Relaxed surfaces of Ba2Ca2Bi3 (Fdd2)

Miller indices refer to the conventional cell with roughly a = 14.3 Å, b = 14.3 Å, c = 10.1 Å. A slab's termination, or an adsorbate's site, needn't be the most stable one. Unless it was free, the lattice is the bulk crystal's, which may come from another functional.

A (210) slab (16 Ba, 24 Bi and 16 Ca atoms), relaxed in r2SCAN+rVV10 with the first 25 atoms held:
56
Lattice="10.0985 0 0 5.0493 16.2171 0 0 0 28.1422" pbc="T T F"
Bi 2.416 6.236 12.102
Ba 8.306 0.333 12.305
Bi 9.989 10.186 12.317
Ca 4.332 3.076 12.486
Ca 6.856 11.253 12.519
Bi 14.075 13.176 12.647
Ca 9.381 7.06 12.809
Ca 6.856 15.099 12.775
Ba 3.256 9.802 12.99
Bi 9.989 16.166 12.977
Bi 7.465 3.9 13.193
Ba 10.83 3.615 13.913
Bi 6.501 8.362 14.23
Ba 10.83 13.109 14.547
Bi 7.465 12.824 15.267
Bi 9.989 0.558 15.482
Ba 3.256 6.922 15.47
Ca 6.856 1.625 15.684
Ca 9.381 9.664 15.651
Bi 3.977 3.548 15.812
Ca 6.856 5.471 15.94
Ca 4.332 13.648 15.973
Bi 9.989 6.538 16.142
Ba 3.256 0.174 16.154
Bi 12.514 10.488 16.358
Ba 1.021 0.164 8.11
Bi 12.646 10.861 8.216
Ba 8.245 10.089 8.937
Bi 12.859 15.841 8.886
Bi 3.69 2.826 9.041
Bi 8.858 6.6 9.375
Ba 7.552 3.202 9.628
Ca 4.597 13 9.575
Ca 11.378 4.735 9.724
Bi 4.81 9.647 9.744
Bi 7.69 13.627 9.709
Ca 4.688 0.001 9.828
Ca 11.583 8.399 9.981
Ba 11.059 13.021 10.572
Bi 1.466 1.839 11.004
Ba 5.755 6.636 11.247
Ba 5.69 9.936 17.309
Bi 11.543 14.887 17.463
Ba 11.167 3.862 17.998
Ca 11.563 8.307 18.428
Ca 9.794 0.562 18.622
Bi 7.794 3.15 18.771
Ca 4.733 3.692 18.801
Bi 4.413 6.865 18.829
Ca 11.413 11.984 18.752
Ba 7.602 13.517 18.789
Bi 8.883 10.119 19.141
Bi 13.794 13.957 19.424
Ba 7.77 6.758 19.51
Bi 2.797 1.01 19.597
Ba 6.114 0.362 20.351

A (331) slab (16 Ba, 24 Bi and 16 Ca atoms), relaxed in r2SCAN+rVV10 with the first 21 atoms held:
56
Lattice="10.1357 0 0 -4.865 15.9718 0 0 0 27.8003" pbc="T T F"
Ca 6.652 0.337 11.443
Ba 4.207 4.443 11.696
Ba -3.312 12.435 11.677
Bi 7.603 3.475 11.938
Ba 0.658 9.706 11.877
Bi 5.068 15.744 12.015
Ca -1.787 15.851 12.812
Bi 3.712 11.017 13.266
Ba -1.958 6.503 13.497
Bi 2.127 2.684 14.303
Bi 4.865 6.955 14.416
Ca 0.59 12.637 14.464
Ca 9.14 1.946 14.594
Ca 6.652 9.915 14.644
Bi 1.153 15.903 14.576
Ba 1.553 6.041 14.879
Ba 4.207 14.02 14.898
Ba 5.523 3.312 15.079
Bi -2.533 13.053 15.14
Bi -0.203 9.349 15.217
Ca 3.078 9.457 16.014
Ca 5.513 10.011 8.129
Bi -3.529 12.973 8.056
Bi 1.982 15.806 8.174
Ba 6.165 3.084 8.313
Ba -0.666 10.99 8.298
Ca 2.759 7.003 8.428
Ba 0.126 0.264 8.559
Ca -0.925 14.785 8.714
Bi 1.467 4.125 8.832
Bi 5.879 6.738 8.836
Bi 2.534 9.944 8.812
Bi 3.369 1.728 9.704
Ca -1.465 5.773 9.886
Ba 3.267 13.025 10.096
Bi -2.642 8.86 10.584
Bi 1.323 6.234 11.199
Bi -0.02 13.208 11.269
Ca 0.55 2.798 11.6
Ca 4.379 8.47 11.591
Bi 8.631 4.815 16.464
Ba 2.926 0.195 16.656
Ca -1.082 11.361 17.424
Bi 2.312 12.171 17.368
Ca 5.339 6.333 17.533
Ca 1.603 3.615 17.745
Bi 9.788 0.594 17.795
Bi 6.169 9.563 18.042
Ba -0.928 7.678 18.217
Ba 1.589 15.427 18.178
Bi 2.341 6.803 18.276
Ba 5.646 13 18.396
Bi 4.707 2.776 18.454
Ca 7.785 2.918 18.629
Ba 3.116 9.687 19.859
Bi 0.627 12.332 19.903

A (120) slab (16 Ba, 24 Bi and 16 Ca atoms), relaxed in r2SCAN+rVV10 with the first 25 atoms held:
56
Lattice="10.0985 0 0 5.0493 15.8323 0 0 0 29.3611" pbc="T T F"
Bi 9.989 7.408 12.624
Ca 6.856 1.462 12.694
Bi 7.465 11.456 12.796
Ba 3.256 6.698 12.931
Ba 5.781 14.639 12.918
Bi 6.501 4.802 13.06
Ba 3.256 2.905 13.188
Ba 10.83 10.797 13.201
Bi 12.514 13.979 13.323
Ca 6.856 8.141 13.425
Bi 9.989 2.195 13.496
Ca 9.381 14.215 14.384
Bi 3.977 9.603 14.681
Ca 9.381 4.991 14.978
Bi 4.94 1.179 15.865
Ca 6.856 11.065 15.936
Bi 2.416 5.227 16.038
Ba 8.306 0.469 16.173
Ba 10.83 8.41 16.16
Bi 6.501 14.405 16.301
Ba 5.781 4.568 16.443
Ba 13.355 12.508 16.43
Bi 7.465 7.75 16.565
Ca 1.807 1.912 16.667
Bi 9.989 11.798 16.738
Ca 4.069 10.941 8.394
Bi 7.241 1.681 9.43
Bi 5.282 13.586 9.429
Bi 11.293 11.077 9.528
Ba 0.709 1.384 9.609
Ba 5.27 4.652 9.697
Ca 11.978 7.888 9.806
Bi 1.868 4.688 9.944
Ba 8.604 13.289 9.91
Bi 4.994 8.369 10.099
Ba 8.264 9.284 10.097
Ca 12.412 14.294 10.151
Bi 4.499 0.734 10.565
Ca 9.183 4.523 11.414
Ca 4.428 11.17 11.898
Ca 4.439 8.04 17.472
Ca 9.301 14.571 17.856
Bi 9.115 3.297 18.124
Ca 1.939 5.159 19.121
Bi 4.891 10.812 19.284
Bi 12.205 14.829 19.418
Ba 8.315 10.492 19.504
Ba 8.21 6.257 19.66
Ca 11.859 11.554 19.684
Bi 1.264 2.045 19.842
Ba 5.207 1.99 19.751
Bi 11.078 8.304 19.828
Ba 5.665 14.346 19.785
Bi 4.926 5.58 19.943
Bi 9.706 13.889 20.938
Ca 3.836 8.294 20.971

A (120) slab (24 Ba, 36 Bi and 24 Ca atoms), relaxed in r2SCAN+rVV10 with the first 25 atoms held:
84
Lattice="10.0985 0 0 5.0493 15.8323 0 0 0 35.8446" pbc="T T F"
Bi 4.94 1.179 15.865
Ca 6.856 11.065 15.936
Bi 2.416 5.227 16.038
Ba 8.306 0.469 16.173
Ba 10.83 8.41 16.16
Bi 6.501 14.405 16.301
Ba 5.781 4.568 16.443
Ba 13.355 12.508 16.43
Bi 7.465 7.75 16.565
Ca 1.807 1.912 16.667
Bi 9.989 11.798 16.738
Ca 4.332 7.986 17.625
Bi 9.026 3.374 17.922
Ca 9.381 14.594 18.219
Bi 4.94 10.782 19.107
Ca 1.807 4.836 19.178
Bi 12.514 14.83 19.279
Ba 5.781 2.181 19.402
Ba 8.306 10.072 19.415
Bi 11.551 8.176 19.543
Ba 8.306 6.279 19.672
Ba 5.781 14.171 19.685
Bi 2.416 1.521 19.807
Ca 11.906 11.515 19.908
Bi 4.94 5.569 19.979
Ca 4.294 11.208 8.301
Bi 11.479 11.452 9.31
Bi 7.359 1.922 9.398
Bi 5.757 13.663 9.504
Ca 12.167 8.34 9.575
Ba 0.8 1.543 9.698
Ba 5.183 4.91 9.703
Ba 8.292 9.85 9.792
Bi 5.151 8.54 9.94
Ca 12.854 14.449 9.953
Bi 4.449 1.455 10.291
Bi 11.705 5.21 10.271
Ba 9.106 13.809 10.42
Ca 8.864 4.381 11.428
Ca 4.748 11.162 11.849
Bi 10.093 7.437 11.945
Ca 6.786 1.531 12.719
Bi 7.778 11.528 12.825
Bi 6.281 4.926 13.023
Ba 11.122 10.856 13.034
Ba 5.591 14.616 13.043
Ba 3.316 6.848 13.077
Bi 12.276 14.097 13.078
Ba 3.195 3.022 13.263
Bi 9.996 2.13 13.386
Ca 6.984 8.114 13.402
Bi 4.076 9.702 14.631
Ca 9.377 14.096 14.668
Ca 9.425 4.869 15.113
Ca 9.413 1.741 20.704
Bi 9.029 12.966 21.12
Ca 4.392 8.43 21.385
Ca 11.893 14.412 22.337
Bi 9.896 4.513 22.413
Bi 7.513 8.609 22.459
Ba 3.158 3.855 22.816
Ba 8.259 15.81 22.847
Bi 6.23 1.88 22.893
Ca 6.791 5.28 22.942
Ba 5.832 11.738 22.86
Ba 10.838 7.813 22.98
Bi 12.616 11.006 23.104
Bi 4.904 15.032 23.113
Ca 9.595 11.34 23.874
Ca 9.14 1.969 24.227
Bi 4.11 6.798 24.522
Ca 6.889 8.472 25.542
Bi 9.805 14.071 25.743
Bi 1.942 2.274 25.906
Ba 13.24 13.788 25.921
Bi 6.172 5.266 26.146
Ca 6.682 14.844 26.143
Ba 9.942 5.211 26.24
Ba 5.522 1.74 26.332
Ba 3.05 9.557 26.281
Bi 9.863 8.835 26.416
Bi 5.849 11.614 26.497
Bi 9.502 1.364 27.346
Ca 8.766 11.562 27.42

A (111) slab (8 Ba, 12 Bi and 8 Ca atoms), relaxed in r2SCAN+rVV10 with the first 12 atoms held:
28
Lattice="8.649 0 0 -2.9477 8.3801 0 0 0 30.1161" pbc="T T F"
Bi 0.874 2.717 12.316
Ba 6.808 0.457 12.532
Bi 0.631 7.34 13.088
Ca 3.852 2.55 14.006
Bi 4.955 5.577 14.077
Ba 0.987 0.124 15.051
Ba -0.464 4.322 15.065
Bi 6.327 1.579 16.09
Ba 2.364 6.645 16.094
Bi 2.25 2.959 16.88
Ca 5.229 4.488 17.619
Bi -0.945 6.772 17.877
Ba 4.012 5.374 8.027
Bi 0.665 5.997 8.815
Bi -2.087 7.523 8.863
Ba -0.322 2.604 9.034
Bi 5.04 3.077 10.363
Ca 2.956 0.705 10.622
Ca -1.579 5.45 11.494
Ca 2.556 5.181 11.719
Ca 4.213 1.035 18.443
Ca 8.291 0.848 18.602
Bi 3.407 6.791 19.464
Ba 1.01 4.388 19.749
Bi 6.376 2.904 20.326
Bi -0.783 8.273 20.643
Ca 5.953 5.878 20.83
Ba 5.387 0.25 22.025

A (110) slab (12 Ba, 18 Bi and 12 Ca atoms), relaxed in r2SCAN+rVV10 with the first 20 atoms held:
42
Lattice="10.0985 0 0 0 10.1357 0 0 0 30.9913" pbc="T T F"
Ba 3.256 7.229 12.235
Ca 6.856 8.754 12.242
Bi 3.977 0.406 12.964
Bi 6.501 5.473 12.964
Ca 6.856 2.192 13.686
Ba 3.256 3.718 13.692
Bi 9.989 3.143 14.211
Ca 9.381 6.266 14.72
Ba 0.732 9.884 14.747
Bi 7.465 9.389 15.342
Bi 2.416 6.829 15.649
Ba 5.781 6.334 16.244
Ca 4.332 9.951 16.271
Bi 4.94 2.939 16.781
Ba 8.306 2.364 17.299
Ca 1.807 3.889 17.306
Bi 1.452 0.608 18.028
Bi 9.026 5.676 18.028
Ca 1.807 7.463 18.75
Ba 8.306 8.988 18.756
Bi 2.545 9.704 8.02
Ba 8.275 9.27 8.425
Ca 1.874 6.721 8.851
Bi 4.951 8.127 9.047
Ba 5.859 4.862 9.647
Ca 4.549 1.15 9.993
Bi 2.558 3.993 10.157
Bi 7.647 1.873 10.32
Ba 0.885 1.006 11.014
Bi 9.808 7.671 11.171
Ca 9.464 4.49 11.408
Bi 4.971 8.407 19.165
Ca 4.357 1.498 19.663
Ba 5.861 5.212 20.338
Bi 2.564 4.096 20.735
Ca 9.586 4.624 20.807
Bi 7.554 2.077 20.86
Ba 0.737 0.84 21.439
Bi 3.681 9.061 21.814
Bi 9.21 7.596 21.964
Ca 6.733 9.491 22.14
Ba 2.049 6.44 23.152

A (110) slab (16 Ba, 24 Bi and 16 Ca atoms), relaxed in r2SCAN+rVV10 with the first 16 atoms held:
56
Lattice="10.0985 0 0 0 10.1357 0 0 0 36.0551" pbc="T T F"
Bi 7.465 9.389 15.342
Bi 2.416 6.829 15.649
Ba 5.781 6.334 16.244
Ca 4.332 9.951 16.271
Bi 4.94 2.939 16.781
Ba 8.306 2.364 17.299
Ca 1.807 3.889 17.306
Bi 1.452 0.608 18.028
Bi 9.026 5.676 18.028
Ca 1.807 7.463 18.75
Ba 8.306 8.988 18.756
Bi 4.94 8.414 19.274
Ca 4.332 1.401 19.784
Ba 5.781 5.019 19.811
Bi 2.416 4.523 20.406
Bi 7.465 1.964 20.713
Bi 2.419 9.69 8.156
Ba 8.192 9.307 8.405
Ca 1.817 6.66 8.834
Bi 4.874 8.142 9.066
Ba 5.807 4.872 9.634
Ca 4.481 1.142 10.086
Bi 2.513 3.968 10.182
Bi 7.592 1.893 10.322
Ba 0.796 1.021 11.118
Bi 9.722 7.665 11.081
Ca 9.426 4.501 11.447
Ba 3.133 7.293 12.252
Ca 6.822 8.764 12.285
Bi 6.461 5.555 12.918
Bi 3.962 0.381 13.075
Ca 6.875 2.229 13.633
Ba 3.27 3.716 13.695
Bi 10.018 3.117 14.246
Ca 9.355 6.231 14.827
Ba 0.737 9.906 14.814
Ca 9.388 5.182 21.238
Ba 0.771 1.414 21.332
Bi 10.089 8.256 21.773
Ba 3.269 7.535 22.436
Ca 6.994 9.111 22.456
Bi 4.088 0.694 22.864
Bi 6.638 5.859 23.13
Ba 3.714 3.95 23.637
Ca 7.36 2.683 23.99
Bi 0.337 3.802 24.09
Ca 9.593 6.916 24.687
Ba 1.051 0.627 25.565
Bi 7.842 9.534 25.742
Ca 4.75 10.031 25.736
Bi 2.694 7.58 26.002
Ba 5.978 6.198 26.497
Bi 8.968 4.168 26.744
Bi 4.368 2.823 26.967
Ca 1.913 4.768 27.005
Ba 7.271 1.666 28.21

A (311) slab (12 Ba, 18 Bi and 12 Ca atoms), relaxed in r2SCAN+rVV10 with the first 14 atoms held:
42
Lattice="8.8835 0 0 -0.2737 14.3051 0 0 0 29.0981" pbc="T T F"
Bi 3.343 9.055 13.041
Bi 8.013 5.266 13.195
Bi 6.702 1.127 13.749
Ba 5.21 11.874 13.743
Ca 0.927 2.658 13.788
Bi 1.771 13.419 13.759
Bi 3.571 4.521 14.516
Bi 8 10.089 14.768
Ba 1.088 7.272 15.212
Ba 5.529 7.285 15.187
Ba 3.912 1.175 15.806
Ca 8.165 13.391 15.805
Ca 6.867 3.725 16.036
Ca 2.225 10.916 16.057
Ca 8.456 10.518 8.456
Bi 1.784 12.44 9.202
Bi 4.551 4.199 9.46
Ba 8.14 4.864 9.583
Bi 0.763 7.99 9.739
Ca 3.441 9.926 9.877
Bi 6.267 11.573 10.379
Bi 2.039 2.993 10.58
Ba 4.191 0.173 10.835
Ba 8.696 0.039 10.964
Ba 6.759 8.279 11.729
Ca 2.427 6.067 11.756
Ca 0.79 10.829 12.101
Ca 5.508 3.613 12.408
Bi 0.454 1.846 17.088
Bi 4.927 12.59 17.376
Ca 6.792 9.903 17.736
Ba 2.167 4.666 17.821
Bi 7.935 6.552 17.827
Bi 3.582 8.145 17.911
Bi 4.933 2.845 18.899
Bi 0.394 11.7 18.951
Ba 2.609 0.296 19.24
Ba 7.184 0.299 19.317
Ca 3.475 10.909 19.51
Ca 5.583 5.812 19.553
Ba 0.729 8.376 20.135
Bi 4.206 8.26 20.944

A (311) slab (20 Ba, 30 Bi and 20 Ca atoms), relaxed in r2SCAN+rVV10 with the first 14 atoms held:
70
Lattice="8.8835 0 0 -0.2737 14.3051 0 0 0 37.2552" pbc="T T F"
Bi 0.473 1.989 17.119
Bi 4.869 12.504 17.274
Ba 2.34 4.808 17.821
Bi 7.785 6.353 17.838
Bi 3.559 8.366 17.827
Ca 6.667 9.896 17.866
Bi 0.428 11.76 18.595
Bi 5.13 3.023 18.847
Ba 2.659 0.219 19.266
Ba 7.101 0.205 19.29
Ca 5.295 6.325 19.884
Ba 0.769 8.413 19.885
Ca 8.239 3.849 20.136
Ca 3.724 10.964 20.114
Ca 8.502 10.514 8.409
Bi 1.841 12.438 9.146
Bi 4.626 4.044 9.495
Ba 8.129 4.893 9.566
Bi 0.815 7.99 9.693
Ca 3.473 9.907 9.818
Bi 6.289 11.588 10.293
Bi 2.042 3.031 10.578
Ba 4.262 0.252 10.689
Ba 8.719 0.075 10.793
Ba 6.797 8.324 11.703
Ca 2.422 6.054 11.756
Ca 0.827 10.891 12.113
Ca 5.534 3.625 12.511
Bi 3.366 8.983 12.954
Bi 8.074 5.334 13.125
Bi 6.77 0.99 13.607
Ba 5.143 11.924 13.636
Bi 1.807 13.608 13.564
Ca 0.872 2.616 13.847
Bi 3.46 4.538 14.582
Bi 7.932 10.11 14.738
Ba 1.07 7.334 15.219
Ba 5.515 7.283 15.194
Ca 8.203 13.379 15.722
Ba 3.971 1.155 15.762
Ca 6.896 3.737 16.129
Ca 2.233 10.944 16.083
Bi 6.232 9.241 21.273
Bi 1.982 5.438 21.392
Bi 0.69 1.327 21.869
Ca 3.782 2.837 21.917
Ba 8.069 12.042 21.894
Bi 4.657 13.566 21.914
Bi 6.401 4.716 22.7
Bi 2.009 10.288 22.882
Ba 8.447 7.397 23.334
Ba 3.98 7.455 23.333
Ba 6.808 1.379 23.904
Ca 2.109 13.583 23.852
Ca 4.988 11.162 24.198
Ca 0.918 3.879 24.348
Bi 3.383 1.981 25.232
Bi 7.792 12.764 25.506
Ca 0.806 10.091 25.85
Ba 5.047 4.841 26.006
Bi 1.954 6.742 25.996
Bi 6.479 8.311 26.062
Bi 7.844 3.011 27.042
Bi 3.272 11.873 27.128
Ba 5.531 0.44 27.381
Ba 1.207 0.432 27.45
Ca 6.367 11.051 27.643
Ca 8.472 5.997 27.708
Ba 3.594 8.566 28.321
Bi 7.036 8.39 29.118

A (131) slab (24 Ba, 36 Bi and 24 Ca atoms), relaxed in r2SCAN+rVV10 with the first 32 atoms held:
84
Lattice="14.3077 0 0 0.2348 17.2964 0 0 0 28.398" pbc="T T F"
Ca 2.182 2.014 12.089
Ba 4.305 6.302 12.12
Ca 2.3 10.662 12.089
Ba 4.422 14.95 12.12
Ca 10.414 4.638 12.708
Ca 10.531 13.287 12.708
Ca 10.316 0.315 12.774
Ca 10.433 8.963 12.774
Bi 12.926 2.336 13.088
Bi 13.043 10.984 13.088
Bi 7.839 6.735 13.331
Bi 7.956 15.383 13.331
Ca 5.648 0.59 14.249
Ba 0.642 4.9 14.207
Ca 5.765 9.238 14.249
Ba 0.76 13.549 14.207
Bi 3.995 3.591 14.374
Bi 2.467 8.184 14.379
Bi 4.112 12.24 14.374
Bi 2.584 16.833 14.379
Bi 8.533 2.153 14.73
Bi 8.65 10.801 14.73
Bi 11.952 6.674 14.826
Bi 12.069 15.322 14.826
Ba 13.803 0.591 16.039
Ba 6.721 4.892 16.047
Ba 13.92 9.239 16.039
Ba 6.838 13.541 16.047
Ba 11.315 3.453 16.309
Ca 9.31 7.813 16.278
Ba 11.432 12.101 16.309
Ca 9.427 16.462 16.278
Ba 12.037 8.885 7.861
Ca 3.298 15.568 8.542
Ca 9 4.429 8.619
Ca 3.551 3.416 8.769
Bi 5.951 5.395 8.792
Bi 0.879 9.644 8.831
Bi 5.763 13.746 8.755
Ca 3.193 7.49 8.919
Ca 3.439 11.637 8.878
Bi 1.579 0.944 9.1
Bi 10.882 13.987 9.615
Ba 8.037 16.189 9.717
Bi 11.083 6.407 10.006
Ba 7.806 8.005 10.003
Bi 10.209 10.994 10.01
Bi 9.927 1.93 10.106
Ca 13.412 12.012 10.089
Ca 12.995 3.548 10.169
Bi 4.537 0.769 10.274
Bi 1.515 5.067 10.528
Bi 1.657 13.685 10.584
Bi 4.89 9.522 10.792
Ba 13.924 16.381 11.303
Ba 7.087 12.094 11.534
Ba 13.967 7.778 11.617
Ba 6.802 3.244 11.683
Ca 3.243 1.659 16.773
Ca 3.253 6.432 16.772
Ca 3.141 10.677 16.897
Ca 3.345 14.62 16.949
Bi 5.894 16.834 17.376
Bi 0.338 3.772 17.594
Bi 0.555 12.641 17.626
Bi 6.178 8.018 17.68
Ca 12.784 14.979 18.05
Ca 12.672 6.434 18.39
Ba 8.105 10.987 18.448
Ba 7.659 2.134 18.517
Bi 10.979 9.144 18.794
Bi 9.834 14.114 18.834
Bi 1.322 7.919 19.085
Bi 4.899 12.317 19.142
Bi 10.548 17.123 19.233
Bi 10.209 4.439 19.334
Bi 5.388 5.497 19.362
Bi 1.551 1.659 19.479
Ca 2.221 4.899 19.822
Ba 13.742 10.602 20.092
Ba 6.72 15.053 20.068
Ba 12.568 2.204 20.312
Ba 8.529 7.033 20.259
Ba 4.272 9.061 20.334

A (153) slab (20 Ba, 30 Bi and 20 Ca atoms), relaxed in r2SCAN+rVV10 with the first 28 atoms held:
70
Lattice="14.3077 0 0 -0.4047 16.6131 0 0 0 26.6277" pbc="T T F"
Ca 5.212 2.032 11.351
Ca 12.124 10.372 11.408
Ba 13.411 0.299 11.682
Ca 3.99 8.559 11.673
Bi 3.331 5.199 11.844
Bi 13.642 13.383 12.026
Ba 8.6 7.207 12.186
Ba 8.412 15.538 12.182
Bi 13.101 3.777 12.261
Bi 4.158 11.853 12.401
Bi 0.426 8.785 12.698
Ba 9.748 2.562 12.777
Ca 7.456 10.878 12.821
Bi 2.637 0.537 12.946
Ca 12.222 6.605 13.531
Ca 4.826 14.944 13.589
Ba 6.113 4.872 13.863
Ca 11.001 13.131 13.854
Bi 10.341 9.771 14.024
Bi 6.75 1.342 14.206
Ba 1.519 3.497 14.362
Bi 5.803 8.349 14.442
Ba 1.303 11.78 14.367
Bi 11.168 16.426 14.581
Bi 7.436 13.357 14.879
Ba 2.451 7.134 14.957
Ca 0.159 15.45 15.001
Bi 9.647 5.109 15.127
Bi 13.463 0.373 8.223
Ba 9.728 9.615 8.305
Bi 4.442 0.949 8.391
Bi 4.009 8.833 8.453
Bi 13.174 8.951 8.535
Ca 7.675 1.444 8.655
Ba 5.908 12.126 9.407
Bi 10.666 0.593 9.508
Ca 5.356 5.883 9.454
Ca 11.661 14.195 9.531
Ca 11.165 3.847 9.638
Bi 6.7 8.78 9.84
Ba 1.65 2.619 9.957
Bi 11.393 7.104 10.102
Ba 1.402 10.824 10.072
Bi 5.672 15.66 10.097
Bi 7.845 4.108 10.365
Ba 2.223 14.955 10.41
Bi 9.362 12.327 10.572
Ca 0.322 6.528 10.672
Ca 12.366 2.728 15.631
Ca 4.922 11.157 15.601
Ca 3.926 1.032 15.98
Ba 13.255 9.333 16.157
Ba 8.359 16.286 16.34
Ba 8.462 8.061 16.367
Bi 3.251 14.355 16.351
Bi 13.727 5.791 16.465
Bi 12.741 13.064 16.759
Ca 7.64 3.287 16.861
Bi 4.517 4.528 16.978
Ba 9.542 11.699 16.996
Bi 0.817 1.228 17.113
Bi 2.282 9.791 17.232
Ca 4.809 7.955 17.682
Ca 12.098 16.259 17.668
Ca 11.105 4.965 17.897
Ba 5.929 13.539 18.243
Bi 10.301 2.014 18.369
Bi 6.758 10.285 18.538
Ba 1.529 4.131 18.603
Ba 1.266 12.76 18.552

A (011) slab (12 Ba, 18 Bi and 12 Ca atoms), relaxed in r2SCAN+rVV10 with the first 18 atoms held:
42
Lattice="8.8835 0 0 0 14.0443 0 0 0 27.9621" pbc="T T F"
Ba 5.21 1.769 11.753
Ba 0.769 8.764 11.753
Ca 6.667 11.251 12.054
Ca 2.225 13.327 12.054
Ba 3.958 5.253 12.619
Ba 8.399 5.281 12.619
Bi 1.771 2.514 13.108
Bi 6.213 8.02 13.108
Bi 0.428 11.531 14.036
Bi 4.869 13.047 14.036
Ca 8.165 0.717 14.088
Ca 3.724 9.816 14.088
Bi 6.428 3.511 14.856
Bi 1.987 7.022 14.856
Ba 3.639 1.742 15.908
Ba 8.08 8.792 15.908
Ca 0.653 4.228 16.209
Ca 5.095 6.305 16.209
Ca 3.905 3.857 8.412
Ca 8.347 6.676 8.412
Ba 1.059 12.042 8.603
Ba 5.5 12.535 8.603
Bi 3.032 0.904 8.894
Bi 7.474 9.629 8.894
Bi 6.549 4.549 9.79
Bi 2.107 5.984 9.79
Ca 0.59 2.612 10.061
Ca 5.031 7.921 10.061
Bi 3.513 10.663 10.75
Bi 7.955 13.915 10.75
Ba 2.27 12.091 17.232
Ba 6.711 12.487 17.232
Bi 0.276 1.149 17.256
Bi 4.718 9.384 17.256
Ca 6.454 2.949 18.213
Ca 2.013 7.584 18.213
Bi 3.93 5.042 18.832
Bi 8.372 5.492 18.832
Bi 4.385 0.452 19.031
Bi 8.827 10.081 19.031
Ba 1.786 2.676 19.94
Ba 6.227 7.857 19.94

A (221) slab (20 Ba, 30 Bi and 20 Ca atoms), relaxed in r2SCAN+rVV10 with the first 26 atoms held:
70
Lattice="10.1357 0 0 0.4056 22.594 0 0 0 26.9096" pbc="T T F"
Bi 9.933 8.056 11.622
Ba 3.312 21.292 11.78
Bi 1.153 14.634 11.917
Ba 4.207 12.724 11.968
Bi 7.398 17.398 12.037
Bi 7.603 11.732 12.071
Bi 8.577 3.199 12.191
Ca 4.275 16.626 12.22
Ca 3.078 8.049 12.427
Bi 10.136 21.609 12.754
Ba 0.658 17.909 12.893
Ba 6.823 20.639 13.082
Ca 1.381 1.913 13.399
Ca 5.455 4.634 13.606
Bi 4.662 1.272 13.885
Ba 8.177 14.508 14.043
Ba 9.073 5.941 14.231
Bi 6.018 7.851 14.18
Bi 2.332 4.949 14.334
Bi 2.127 10.615 14.3
Ca 9.14 9.842 14.483
Bi 3.712 19.01 14.454
Ca 7.943 1.266 14.69
Bi 4.865 14.826 15.017
Ba 5.523 11.126 15.157
Ba 1.553 13.855 15.345
Ca 3.613 21.42 8.22
Bi 10.267 12.529 8.328
Ba 1.124 9.286 8.41
Ba 6.835 11.779 8.535
Ca 2.224 15.114 9.012
Bi 5.342 14.822 9.285
Ca 5.661 18.034 9.315
Bi 6.554 21.417 9.364
Bi 1.944 1.45 9.528
Bi 2.581 18.559 9.516
Bi 4.27 9.432 9.652
Ba 8.016 5.571 9.816
Ba 9.398 19.524 9.82
Bi 4.733 6.298 10.131
Ca 9.133 0.779 10.326
Ca 8.422 14.659 10.344
Ba 5.23 1.994 10.539
Ba 1.665 4.724 10.874
Ca 6.801 8.84 11.445
Ca 0.444 11.558 11.427
Ca 6.51 17.679 15.635
Ca 0.373 20.603 15.882
Bi 9.903 17.222 16.108
Ba 2.951 7.721 16.294
Ca 3.787 2.851 16.362
Bi 7.142 3.903 16.419
Bi 7.437 21.258 16.573
Bi 0.82 1.143 16.673
Ba 4.049 21.448 16.737
Bi 8.245 12.442 16.894
Ca 3.24 16.975 17.037
Bi 9.873 7.833 17.236
Ba 0.469 4.45 17.56
Bi 3.249 11.089 17.624
Ba 6.682 7.152 17.653
Ca 5.372 13.874 17.931
Ca 0.214 10.751 18.302
Ba 7.862 1.271 18.564
Bi 1.006 18.568 18.576
Ca 8.075 19.076 18.639
Bi 5.979 16.855 18.783
Bi 5.311 4.059 18.866
Bi 2.265 13.521 18.935
Ba 9.215 15.251 18.856

A (101) slab (12 Ba, 18 Bi and 12 Ca atoms), relaxed in r2SCAN+rVV10 with the first 14 atoms held:
42
Lattice="8.649 0 0 0 14.6179 0 0 0 27.1821" pbc="T T F"
Bi 8.146 0.816 11.999
Bi 3.821 10.147 11.999
Ca 1.31 12.829 12.554
Ca 5.635 12.752 12.554
Ba 8.259 4.416 13.117
Ba 3.935 6.548 13.117
Ca 2.475 1.789 13.392
Ca 6.8 9.175 13.392
Bi 4.951 3.654 14.735
Bi 0.626 7.309 14.735
Bi 7.903 11.78 14.934
Bi 3.578 13.801 14.934
Ba 6.808 0.761 15.183
Ba 2.483 10.202 15.183
Bi 7.137 3.05 8.061
Bi 2.813 7.914 8.061
Ca 4.64 5.393 8.603
Ca 0.315 5.57 8.603
Ba 2.331 11.376 8.986
Ba 6.655 14.206 8.986
Ca 1.202 1.899 9.611
Ca 5.526 9.065 9.611
Bi 7.822 11.176 10.468
Bi 3.497 14.405 10.468
Bi 2.353 4.493 10.83
Bi 6.678 6.47 10.83
Ba 5.391 2.737 11.14
Ba 1.066 8.226 11.14
Bi 0.81 2.832 16.33
Bi 5.134 8.131 16.33
Ca 6.984 5.426 16.556
Ca 2.659 5.537 16.556
Ca 3.761 1.898 17.028
Ca 8.086 9.066 17.028
Ba 5.276 12.022 17.386
Ba 0.951 13.56 17.386
Bi 6.216 0.894 18.963
Bi 1.892 10.069 18.963
Bi 5.297 3.897 19.103
Bi 0.973 7.067 19.103
Ba 0.067 3.558 19.591
Ba 4.392 7.406 19.591
